Relaxed surfaces of Ca3Tm2Ge3O12 (Ia-3d)

Miller indices refer to the conventional cell with roughly a = 12.9 Å. A slab's termination, or an adsorbate's site, needn't be the most stable one. Unless it was free, the lattice is the bulk crystal's, which may come from another functional.

A (110) slab with OH added as an adsorbate (Ca12Ge12HO49Tm8, net moment 1 μB), relaxed in r2SCAN with the first 42 atoms held:
82
Lattice="11.0254 0 0 -3.6751 10.3948 0 0 0 24.3022" pbc="T T F"
O 7.554 1.027 6.332
O 1.959 9.231 6.278
Tm 6.892 3.048 6.356
O 5.432 4.535 6.561
O 10.87 0.403 6.788
Ca 3.354 4.411 7.043
O 8.35 4.163 7.138
Ge 3.292 10.004 7.061
O 3.78 2.034 7.279
O 4.687 8.91 7.26
O -1.463 9.05 7.436
Ge 6.25 9.682 7.617
Ca 1.707 1.11 7.725
Ca -0.767 4.892 7.701
Tm 0.602 9.131 7.825
O 6.925 8.037 7.984
O 1.302 3.582 8.08
O 0.447 6.971 8.092
O 6.436 2.598 8.447
Ca 6.598 5.198 8.469
Ge -2.399 8.002 8.518
Ge 4.707 2.526 8.699
O 2.72 10.021 8.806
O -2.215 6.291 8.903
O 4.285 4.222 9.074
O 5.869 10.365 9.259
Ca 8.269 1.949 9.776
Ge 0.919 3.248 9.776
O -0.811 3.609 9.789
O 2.648 6.786 9.789
Ge 0.919 7.146 9.776
Ca 4.594 8.446 9.776
O 4.198 1.487 9.965
O -2.36 8.908 9.965
O 1.315 1.554 10.081
O 0.523 8.841 10.081
O 7.347 4.015 10.725
O 5.515 6.38 10.725
Tm 0 0 10.901
Tm 5.513 0 10.901
Tm -1.838 5.197 10.901
Tm 3.675 5.197 10.901
O 1.813 4.024 11.077
O 0.016 6.383 11.094
O 6.774 1.567 11.518
O 3.311 8.965 11.692
O 9.583 1.275 11.895
Ge 6.336 3.2 11.927
Ca -1.057 8.497 11.873
O 6.19 8.768 11.875
Ca 2.773 1.913 11.96
O 4.602 3.576 12.066
O 8.277 6.787 12.068
Ge 6.517 7.023 12.064
O 4.106 0.062 12.539
O 1.332 0.016 12.625
O 9.438 4.174 12.799
O 3.156 6.225 12.802
Ge 9.829 2.494 13.143
Ca 1.039 5.193 13.131
Ge 3.053 7.951 13.109
O 0.532 2.72 13.391
O 6.751 3.496 13.585
O 6.12 6.337 13.594
O 1.337 8.086 13.605
Tm 5.518 9.896 13.656
Ge 0.717 9.706 14.127
Ca 4.637 4.786 14.252
Ca 8.001 5.232 14.345
O 4.059 8.608 14.347
Ge -2.308 10.14 14.402
O 9.004 1.638 14.463
O -0.908 9.017 14.476
O 2.525 4.199 14.695
O 7.198 9.42 14.772
O 5.326 0.335 15.104
O -0.556 4.677 15.051
Ca 6.802 1.98 15.176
O 1.803 1.092 15.384
Tm 1.083 3.038 15.382
O 6.458 4.179 15.974
H 6.373 4.467 16.886

A (110) slab with OH added as an adsorbate (Ca12Ge12HO49Tm8, net moment 1 μB), relaxed in HSE06+D4 with the first 42 atoms held:
82
Lattice="11.0254 0 0 -3.6751 10.3948 0 0 0 24.3022" pbc="T T F"
O 7.554 1.027 6.332
O 1.959 9.231 6.278
Tm 6.892 3.048 6.356
O 5.432 4.535 6.561
O 10.87 0.403 6.788
Ca 3.354 4.411 7.043
O 8.35 4.163 7.138
Ge 3.292 10.004 7.061
O 3.78 2.034 7.279
O 4.687 8.91 7.26
O -1.463 9.05 7.436
Ge 6.25 9.682 7.617
Ca 1.707 1.11 7.725
Ca -0.767 4.892 7.701
Tm 0.602 9.131 7.825
O 6.925 8.037 7.984
O 1.302 3.582 8.08
O 0.447 6.971 8.092
O 6.436 2.598 8.447
Ca 6.598 5.198 8.469
Ge -2.399 8.002 8.518
Ge 4.707 2.526 8.699
O 2.72 10.021 8.806
O -2.215 6.291 8.903
O 4.285 4.222 9.074
O 5.869 10.365 9.259
Ca 8.269 1.949 9.776
Ge 0.919 3.248 9.776
O -0.811 3.609 9.789
O 2.648 6.786 9.789
Ge 0.919 7.146 9.776
Ca 4.594 8.446 9.776
O 4.198 1.487 9.965
O -2.36 8.908 9.965
O 1.315 1.554 10.081
O 0.523 8.841 10.081
O 7.347 4.015 10.725
O 5.515 6.38 10.725
Tm 0 0 10.901
Tm 5.513 0 10.901
Tm -1.838 5.197 10.901
Tm 3.675 5.197 10.901
O 1.817 4.023 11.068
O 0.015 6.382 11.086
O 6.768 1.57 11.502
O 3.31 8.966 11.675
O 9.589 1.272 11.886
Ca 2.787 1.906 11.927
Ge 6.332 3.198 11.909
Ca -1.064 8.498 11.852
O 6.195 8.765 11.873
O 4.605 3.578 12.05
O 8.273 6.786 12.051
Ge 6.519 7.024 12.052
O 4.107 0.066 12.525
O 1.341 0.017 12.606
O 9.425 4.167 12.783
O 3.151 6.234 12.787
Ge 9.822 2.496 13.124
Ca 1.049 5.189 13.113
Ge 3.052 7.956 13.087
O 0.517 2.731 13.386
O 6.742 3.492 13.563
O 6.127 6.329 13.575
O 1.344 8.1 13.582
Tm 5.523 9.898 13.648
Ge 0.719 9.709 14.105
Ca 4.642 4.789 14.231
Ca 7.991 5.22 14.317
O 4.06 8.616 14.316
O 8.994 1.637 14.433
O -0.902 9.022 14.45
Ge -2.299 10.141 14.377
O 2.54 4.195 14.666
O 7.208 9.432 14.748
O 5.324 0.339 15.077
Ca 6.796 1.976 15.139
O -0.536 4.682 15.077
O 1.817 1.091 15.352
Tm 1.114 3.034 15.357
O 6.468 4.165 15.955
H 6.386 4.446 16.866
